Relaxed crystal structures

LiYCu2Sb2 (P-3m1), relaxed in r2SCAN+rVV10:
{"group": "P-3m1", "cell": {"a": 4.356, "c": 7.037}, "sites": [["Li", "1a", 0, 0, 0], ["Y", "1b", 0, 0, 0.5], ["Cu", "2d", "1/3", "2/3", 0.1613], ["Sb", "2d", "1/3", "2/3", 0.7602]]}

CaCuSb (P63/mmc), relaxed in r2SCAN+rVV10:
{"group": "P6_3/mmc", "cell": {"a": 4.419, "c": 8.154}, "sites": [["Ca", "2a", 0, 0, 0], ["Cu", "2c", "1/3", "2/3", 0.25], ["Sb", "2d", "1/3", "2/3", 0.75]]}

CuSn2Sb3 (Cm), relaxed in r2SCAN+rVV10:
{"group": "Cm", "cell": {"a": 7.803, "b": 4.289, "c": 9.867, "beta": 91.52}, "sites": [["Sb", "2a", 0, 0, 0], ["Sn", "2a", 0.3263, 0, 0.1471], ["Sb", "2a", 0.709, 0, 0.3565], ["Sn", "2a", 0.031, 0, 0.5079], ["Sb", "2a", 0.5747, 0, 0.7435], ["Cu", "2a", 0.8974, 0, 0.7514]]}
